Relaxed surfaces of RbKLi2O2 (C2/m)

Miller indices refer to the conventional cell with roughly a = 6.4 Å, b = 8.8 Å, c = 6.4 Å, beta = 90.5°. A slab's termination, or an adsorbate's site, needn't be the most stable one. Unless it was free, the lattice is the bulk crystal's, which may come from another functional.

A (010) slab (6 K, 12 Li, 12 O and 6 Rb atoms), relaxed in r2SCAN+rVV10:
36
Lattice="6.3964 0 0 -0.014 6.4135 0 0 0 28.0104" pbc="T T F"
Rb 0 0 7.992
K 3.191 3.207 8.208
Li 3.977 0.786 9.512
Li 0.771 2.421 9.549
Li 5.611 3.992 9.549
Li 2.405 5.627 9.512
O 2.109 1.104 9.571
O 5.276 2.13 9.632
O 1.106 4.283 9.632
O 4.273 5.309 9.571
Rb 0 0 11.229
K 3.191 3.207 11.176
Rb 3.198 0 12.364
K -0.007 3.207 12.475
Li 0.8 0.81 14.005
O 5.326 1.089 14.005
O 2.096 2.152 14.005
Li 3.993 2.4 14.005
Li 2.389 4.014 14.005
O 4.286 4.261 14.005
O 1.056 5.325 14.005
Li 5.582 5.603 14.005
K -0.007 3.207 15.536
Rb 3.198 0 15.647
Rb 0 0 16.782
K 3.191 3.207 16.834
O 2.109 1.104 18.439
O 5.276 2.13 18.378
O 1.106 4.283 18.378
O 4.273 5.309 18.439
Li 3.977 0.786 18.499
Li 0.771 2.421 18.461
Li 5.611 3.992 18.461
Li 2.405 5.627 18.499
K 3.191 3.207 19.803
Rb 0 0 20.018

A (001) slab (4 K, 8 Li, 8 O and 4 Rb atoms), relaxed in r2SCAN+rVV10 with the first 8 atoms held:
24
Lattice="5.4642 0 0 -1.7205 5.1863 0 0 0 28.7269" pbc="T T F"
O 0.64 0.886 12.214
O 2.49 3.45 13.273
Li 1.397 1.936 13.555
Rb 4.139 0.94 14.363
Rb -0.411 4.224 14.363
Li 2.33 3.228 15.171
O 1.237 1.714 15.454
O 3.088 4.277 16.513
Rb -0.023 4.485 8.029
Li 2.733 2.936 9.044
O 1.504 1.706 9.135
O 3.604 4.055 10.098
Li 0.543 0.62 10.31
K 0.69 3.375 11.124
K 3.229 1.534 11.276
Li 3.416 4.447 11.945
Li 0.311 0.717 16.782
K 0.498 3.629 17.451
K 3.037 1.789 17.603
Li 3.184 4.543 18.417
O 0.123 1.109 18.629
O 2.224 3.458 19.592
Li 0.995 2.228 19.683
Rb 3.75 0.679 20.698

A (010) slab (10 K, 20 Li, 20 O and 10 Rb atoms), relaxed in r2SCAN+rVV10 with the first 16 atoms held:
60
Lattice="6.3964 0 0 -0.014 6.4135 0 0 0 36.8715" pbc="T T F"
K -0.007 3.207 15.526
Rb 3.198 0 15.63
Rb 0 0 16.811
K 3.191 3.207 16.915
Li 3.995 0.808 18.436
O 2.128 1.091 18.436
O 5.289 2.149 18.436
Li 0.791 2.405 18.436
Li 5.591 4.008 18.436
O 1.093 4.264 18.436
O 4.255 5.323 18.436
Li 2.388 5.605 18.436
K 3.191 3.207 19.957
Rb 0 0 20.06
Rb 3.198 0 21.242
K -0.007 3.207 21.345
Rb 0 0 7.993
K 3.191 3.207 8.206
Li 3.977 0.786 9.513
Li 2.405 5.627 9.513
O 2.11 1.105 9.573
O 5.276 2.13 9.635
Li 0.771 2.421 9.551
Li 5.611 3.992 9.551
O 1.106 4.283 9.635
O 4.273 5.309 9.573
Rb 0 0 11.229
K 3.191 3.207 11.177
Rb 3.198 0 12.361
K -0.007 3.207 12.473
Li 0.799 0.809 14.007
O 5.327 1.09 14.009
O 2.093 2.151 14.001
Li 3.991 2.401 14.009
Li 2.391 4.012 14.009
O 4.289 4.262 14.001
O 1.056 5.323 14.009
Li 5.583 5.604 14.007
Li 0.799 0.809 22.864
O 5.327 1.09 22.862
O 2.093 2.151 22.871
Li 3.991 2.401 22.862
Li 2.391 4.012 22.862
O 4.289 4.262 22.871
O 1.056 5.323 22.862
Li 5.583 5.604 22.864
K -0.007 3.207 24.398
Rb 3.198 0 24.51
Rb 0 0 25.642
K 3.191 3.207 25.694
O 5.276 2.13 27.237
O 1.106 4.283 27.237
O 2.11 1.105 27.298
Li 0.771 2.421 27.321
Li 5.611 3.992 27.321
O 4.273 5.309 27.298
Li 3.977 0.786 27.359
Li 2.405 5.627 27.359
K 3.191 3.207 28.665
Rb 0 0 28.878
